Relaxed crystal structures

Hf3Pb2C2 (P-3m1), relaxed in r2SCAN:
{"group": "P-3m1", "cell": {"a": 3.315, "c": 14.229}, "sites": [["Hf", "1a", 0, 0, 0], ["C", "2d", "2/3", "1/3", 0.0972], ["Hf", "2d", "1/3", "2/3", 0.1781], ["Pb", "2d", "2/3", "1/3", 0.3711]]}

Hf4Tl3C2 (P-6m2), relaxed in r2SCAN:
{"group": "P-6m2", "cell": {"a": 3.347, "c": 17.54}, "sites": [["Tl", "1a", 0, 0, 0], ["Hf", "2h", "1/3", "2/3", 0.1409], ["C", "2i", "2/3", "1/3", 0.2097], ["Hf", "2g", 0, 0, 0.2776], ["Tl", "2h", "1/3", "2/3", 0.4186]]}

Hf6Tl3C4 (P-6m2), relaxed in r2SCAN:
{"group": "P-6m2", "cell": {"a": 3.332, "c": 22.865}, "sites": [["Tl", "1a", 0, 0, 0], ["Hf", "2h", "1/3", "2/3", 0.1087], ["C", "2i", "2/3", "1/3", 0.158], ["Hf", "2g", 0, 0, 0.2187], ["C", "2h", "1/3", "2/3", 0.2794], ["Hf", "2i", "2/3", "1/3", 0.3284], ["Tl", "2g", 0, 0, 0.4374]]}

Hf6In3C4 (P-6m2), relaxed in r2SCAN:
{"group": "P-6m2", "cell": {"a": 3.316, "c": 22.84}, "sites": [["In", "1a", 0, 0, 0], ["Hf", "2h", "1/3", "2/3", 0.1089], ["C", "2i", "2/3", "1/3", 0.1589], ["Hf", "2g", 0, 0, 0.2196], ["C", "2h", "1/3", "2/3", 0.2803], ["Hf", "2i", "2/3", "1/3", 0.3301], ["In", "2g", 0, 0, 0.4386]]}

Hf2In2C (R-3m), relaxed in r2SCAN:
{"group": "R-3m", "cell": {"a": 3.331, "c": 30.341}, "sites": [["C", "3a", 0, 0, 0], ["Hf", "6c", 0, 0, 0.2935], ["In", "6c", 0, 0, 0.4539]]}

Hf4In3C2 (P-6m2), relaxed in r2SCAN:
{"group": "P-6m2", "cell": {"a": 3.322, "c": 17.522}, "sites": [["In", "1a", 0, 0, 0], ["Hf", "2h", "1/3", "2/3", 0.1412], ["C", "2i", "2/3", "1/3", 0.2107], ["Hf", "2g", 0, 0, 0.2796], ["In", "2h", "1/3", "2/3", 0.4201]]}

Hf4In3C2 (P63/mmc), relaxed in r2SCAN:
{"group": "P6_3/mmc", "cell": {"a": 3.322, "c": 35.019}, "sites": [["In", "4e", 0, 0, 0.0399], ["Hf", "4f", "1/3", "2/3", 0.11], ["C", "4f", "1/3", "2/3", 0.6446], ["Hf", "4e", 0, 0, 0.1794], ["In", "2c", "1/3", "2/3", 0.25]]}

Hf4In3C2 (P3m1), relaxed in r2SCAN:
{"group": "P3m1", "cell": {"a": 3.294, "c": 17.834}, "sites": [["Hf", "1a", 0, 0, 0], ["C", "1c", "2/3", "1/3", 0.0779], ["Hf", "1b", "1/3", "2/3", 0.1423], ["In", "1a", 0, 0, 0.2815], ["In", "1a", 0, 0, 0.4404], ["Hf", "1c", "2/3", "1/3", 0.5772], ["In", "1a", 0, 0, 0.7167], ["Hf", "1c", "2/3", "1/3", 0.8576], ["C", "1b", "1/3", "2/3", 0.9221]]}
